Relaxed structures from a DFT study of BH2Cl adsorbed on Ni(111)

They can include metastable forms and reference structures, such as a clean host or a free molecule. Learned potentials proposed many of the starting structures, and made any amorphous part.

A slab (BClH2Ni64, net moment 39.3 μB), relaxed in rev-vdW-DF2 with the first 32 atoms held:
68
Lattice="9.8909 0 0 -4.9455 8.5658 0 0 0 22.5" pbc="T T F"
Ni 0 0 6
Ni 2.473 0 6
Ni 4.946 0 6
Ni 7.418 0 6
Ni -1.236 2.141 6
Ni 1.236 2.141 6
Ni 3.709 2.141 6
Ni 6.182 2.141 6
Ni -2.473 4.283 6
Ni 0 4.283 6
Ni 2.473 4.283 6
Ni 4.946 4.283 6
Ni -3.709 6.424 6
Ni -1.236 6.424 6
Ni 1.236 6.424 6
Ni 3.709 6.424 6
Ni 0 1.428 8.019
Ni 2.473 1.428 8.019
Ni 4.946 1.428 8.019
Ni 7.418 1.428 8.019
Ni -1.236 3.569 8.019
Ni 1.236 3.569 8.019
Ni 3.709 3.569 8.019
Ni 6.182 3.569 8.019
Ni -2.473 5.71 8.019
Ni 0 5.71 8.019
Ni 2.473 5.71 8.019
Ni 4.946 5.71 8.019
Ni -3.709 7.852 8.019
Ni -1.236 7.852 8.019
Ni 1.236 7.852 8.019
Ni 3.709 7.852 8.019
Ni 1.242 0.722 10.041
Ni 3.714 0.711 10.024
Ni 6.19 0.711 10.027
Ni 8.661 0.723 10.043
Ni 2.468 2.847 10.041
Ni 7.434 2.847 10.037
Ni 4.952 2.853 10.024
Ni -1.222 4.987 10.037
Ni 1.232 4.987 10.043
Ni 3.712 4.992 10.021
Ni 6.192 4.991 10.02
Ni -2.468 7.134 10.024
Ni 0.007 7.133 10.026
Ni 2.48 7.134 10.027
Ni 4.951 7.138 10.021
Ni 0.009 2.85 10.062
Ni 3.741 2.132 12.014
Ni 6.173 2.132 12.018
Ni 2.512 4.298 12.008
Ni 4.953 4.281 12.02
Ni 7.391 4.298 12.003
Ni -3.704 6.419 12.02
Ni -1.233 6.437 12.018
Ni 1.254 6.437 12.023
Ni 3.72 6.418 12.024
Ni -2.449 8.543 12.014
Ni 2.47 8.544 12.023
Ni 4.952 8.524 12.008
Ni 0.011 8.559 12.026
Ni 1.282 2.115 12.128
Ni 8.627 2.106 12.107
Ni 0.017 4.324 12.107
B -0.098 2.912 13.536
H -1.224 2.312 13.772
H -0.142 4.187 13.772
Cl 1.271 2.122 14.503

A slab (BClH2Ni64, net moment 39.1 μB), relaxed in rev-vdW-DF2 with the first 32 atoms held:
68
Lattice="9.8909 0 0 -4.9455 8.5658 0 0 0 22.5" pbc="T T F"
Ni 0 0 6
Ni 2.473 0 6
Ni 4.946 0 6
Ni 7.418 0 6
Ni -1.236 2.141 6
Ni 1.236 2.141 6
Ni 3.709 2.141 6
Ni 6.182 2.141 6
Ni -2.473 4.283 6
Ni 0 4.283 6
Ni 2.473 4.283 6
Ni 4.946 4.283 6
Ni -3.709 6.424 6
Ni -1.236 6.424 6
Ni 1.236 6.424 6
Ni 3.709 6.424 6
Ni 0 1.428 8.019
Ni 2.473 1.428 8.019
Ni 4.946 1.428 8.019
Ni 7.418 1.428 8.019
Ni -1.236 3.569 8.019
Ni 1.236 3.569 8.019
Ni 3.709 3.569 8.019
Ni 6.182 3.569 8.019
Ni -2.473 5.71 8.019
Ni 0 5.71 8.019
Ni 2.473 5.71 8.019
Ni 4.946 5.71 8.019
Ni -3.709 7.852 8.019
Ni -1.236 7.852 8.019
Ni 1.236 7.852 8.019
Ni 3.709 7.852 8.019
Ni 1.251 0.705 10.035
Ni 6.175 0.704 10.042
Ni 8.658 0.712 10.022
Ni 2.478 2.849 10.023
Ni 4.952 2.848 10.025
Ni 0.003 2.853 10.022
Ni 7.423 2.852 10.024
Ni -1.231 5.008 10.042
Ni 1.238 4.995 10.024
Ni 3.715 4.993 10.027
Ni 6.191 4.995 10.025
Ni 0 7.138 10.049
Ni 2.475 7.138 10.024
Ni 4.953 7.137 10.023
Ni 3.712 0.701 10.06
Ni -2.46 7.142 10.06
Ni -1.229 2.137 12.021
Ni 1.235 2.154 12.01
Ni 3.72 2.177 12.01
Ni 6.201 2.152 12.021
Ni 0.016 4.261 12.018
Ni 2.485 4.278 12.023
Ni 4.953 4.279 12.026
Ni 7.419 4.261 12.021
Ni 1.288 6.395 12.01
Ni 3.72 6.416 12.023
Ni 6.156 6.397 12.01
Ni 2.5 8.563 12.018
Ni 4.934 8.561 12.01
Ni 2.448 0.014 12.126
Ni 4.993 0.02 12.108
Ni -1.23 6.373 12.108
B -1.123 7.787 13.539
H -1.08 6.513 13.774
H 0.002 8.386 13.774
Cl 2.452 0.012 14.502
